Relaxed crystal structures

Mg(ClO3)2·2H2O (P21/c), relaxed in r2SCAN+rVV10:
{"group": "P2_1/c", "cell": {"a": 6.223, "b": 5.327, "c": 9.781, "beta": 97.26}, "sites": [["Mg", "2a", 0, 0, 0], ["H", "4e", 0.2687, 0.1455, 0.4174], ["H", "4e", 0.3868, 0.2381, 0.0508], ["Cl", "4e", 0.2444, 0.6684, 0.258], ["O", "4e", 0.0351, 0.6972, 0.3189], ["O", "4e", 0.1977, 0.7602, 0.61], ["O", "4e", 0.269, 0.2078, 0.9767], ["O", "4e", 0.3939, 0.6383, 0.827]]}

KClO4 (Pnma), relaxed in r2SCAN+rVV10:
{"group": "Pnma", "cell": {"a": 8.678, "b": 5.547, "c": 7.136}, "sites": [["K", "4c", 0.1801, 0.25, 0.1605], ["Cl", "4c", 0.0713, 0.25, 0.6883], ["O", "4c", 0.9265, 0.25, 0.5894], ["O", "4c", 0.199, 0.25, 0.5577], ["O", "8d", 0.0814, 0.0373, 0.8068]]}

Ba(ClO4)2 (Fddd), relaxed in r2SCAN+rVV10:
{"group": "Fddd", "origin": 1, "cell": {"a": 14.238, "b": 11.609, "c": 7.214}, "sites": [["Ba", "8a", 0, 0, 0], ["Cl", "16f", 0, 0.3036, 0], ["O", "32h", 0.0801, 0.2281, 0.0376], ["O", "32h", -0.0197, 0.3737, 0.1582]]}

Mg(ClO4)2 (R-3), relaxed in r2SCAN+rVV10:
{"group": "R-3", "cell": {"a": 4.849, "c": 20.833}, "sites": [["Mg", "3a", 0, 0, 0], ["Cl", "6c", 0, 0, 0.2506], ["O", "6c", 0, 0, 0.1832], ["O", "18f", 0.3734, 0.0662, 0.0579]]}

Mg(ClO4)2 (R-3), relaxed in r2SCAN:
{"group": "R-3", "cell": {"a": 4.908, "c": 21.595}, "sites": [["Mg", "3a", 0, 0, 0], ["Cl", "6c", 0, 0, 0.2535], ["O", "6c", 0, 0, 0.1885], ["O", "18f", 0.3735, 0.0742, 0.0559]]}

Sr(ClO4)2 (Fddd), relaxed in r2SCAN+rVV10:
{"group": "Fddd", "origin": 1, "cell": {"a": 13.813, "b": 11.146, "c": 7.052}, "sites": [["Sr", "8a", 0, 0, 0], ["Cl", "16f", 0, 0.3026, 0], ["O", "32h", 0.0819, 0.2232, 0.0409], ["O", "32h", -0.0217, 0.3755, 0.1608]]}

Ca(ClO4)2 (Fddd), relaxed in r2SCAN+rVV10:
{"group": "Fddd", "origin": 1, "cell": {"a": 13.575, "b": 10.772, "c": 6.986}, "sites": [["Ca", "8a", 0, 0, 0], ["Cl", "16f", 0, 0.3013, 0], ["O", "32h", 0.0829, 0.2182, 0.0424], ["O", "32h", -0.0229, 0.3764, 0.1618]]}

Mg(ClO4)2 (P21/c), relaxed in r2SCAN+rVV10:
{"group": "P2_1/c", "cell": {"a": 5.168, "b": 7.334, "c": 9.025, "beta": 123.34}, "sites": [["Mg", "2a", 0, 0, 0], ["Cl", "4e", 0.3322, 0.3024, 0.3143], ["O", "4e", 0.1901, 0.4353, 0.1791], ["O", "4e", 0.2198, 0.1198, 0.2471], ["O", "4e", 0.2733, 0.3362, 0.4527], ["O", "4e", 0.6664, 0.2985, 0.3994]]}

Mg(ClO4)2 (I-4m2), relaxed in r2SCAN+rVV10:
{"group": "I-4m2", "cell": {"a": 6.685, "c": 5.62}, "sites": [["Mg", "2a", 0, 0, 0], ["Cl", "2b", 0, 0, 0.5], ["Cl", "2c", 0, 0.5, 0.25], ["O", "8i", 0.1727, 0, 0.3436], ["O", "8i", 0.3249, 0, 0.8994]]}

Ca(ClO4)2 (I-4m2), relaxed in r2SCAN+rVV10:
{"group": "I-4m2", "cell": {"a": 6.932, "c": 6.072}, "sites": [["Ca", "2a", 0, 0, 0], ["Cl", "2b", 0, 0, 0.5], ["Cl", "2c", 0, 0.5, 0.25], ["O", "8i", 0.1685, 0, 0.3583], ["O", "8i", 0.3311, 0, 0.888]]}

Sr(ClO4)2 (C2/c), relaxed in r2SCAN+rVV10:
{"group": "C2/c", "cell": {"a": 7.067, "b": 13.805, "c": 6.513, "beta": 121.19}, "sites": [["Sr", "4e", 0, 0.1255, 0.25], ["Cl", "8f", 0.2004, 0.3755, 0.1447], ["O", "8f", 0.0293, 0.3962, 0.5054], ["O", "8f", 0.1851, 0.0417, 0.6984], ["O", "8f", 0.2043, 0.1473, 0.9965], ["O", "8f", 0.2348, 0.2945, 0.3058]]}

Mg(ClO4)2 (P-1), relaxed in r2SCAN+rVV10:
{"group": "P-1", "cell": {"a": 5.158, "b": 7.326, "c": 7.924, "alpha": 103.67, "beta": 107.72, "gamma": 96.58}, "sites": [["Mg", "2i", 0.1799, 0.201, 0.4866], ["Cl", "2i", 0.1848, 0.7801, 0.2341], ["Cl", "2i", 0.6066, 0.3267, 0.2679], ["O", "2i", 0.0765, 0.8973, 0.3757], ["O", "2i", 0.0991, 0.5845, 0.2196], ["O", "2i", 0.0856, 0.8312, 0.0693], ["O", "2i", 0.3857, 0.2209, 0.3059], ["O", "2i", 0.17, 0.7793, 0.7132], ["O", "2i", 0.4868, 0.8393, 0.3135], ["O", "2i", 0.5104, 0.3486, 1.0891], ["O", "2i", 0.2901, 0.4897, 0.5902]]}

Ca(ClO4)2 (C2/c), relaxed in r2SCAN+rVV10:
{"group": "C2/c", "cell": {"a": 7.611, "b": 14.629, "c": 5.691, "beta": 115.96}, "sites": [["Ca", "4e", 0, 0.1007, 0.25], ["Cl", "8f", 0.2277, 0.383, 0.1528], ["O", "8f", 0.0255, 0.3984, 0.0074], ["O", "8f", 0.3262, 0.4676, 0.2942], ["O", "8f", 0.3162, 0.3539, -0.0135], ["O", "8f", 0.2687, 0.3156, 0.3577]]}

Sr(ClO3)2 (Fdd2), relaxed in r2SCAN+rVV10:
{"group": "Fdd2", "cell": {"a": 15.465, "b": 11.541, "c": 6.058}, "sites": [["Sr", "8a", 0, 0, 0], ["Cl", "16b", 0.0236, 0.3021, -0.0159], ["O", "16b", 0.0912, 0.2187, 0.0676], ["O", "16b", 0.0006, 0.3775, 0.1704], ["O", "16b", 0.0648, 0.3762, -0.1883]]}
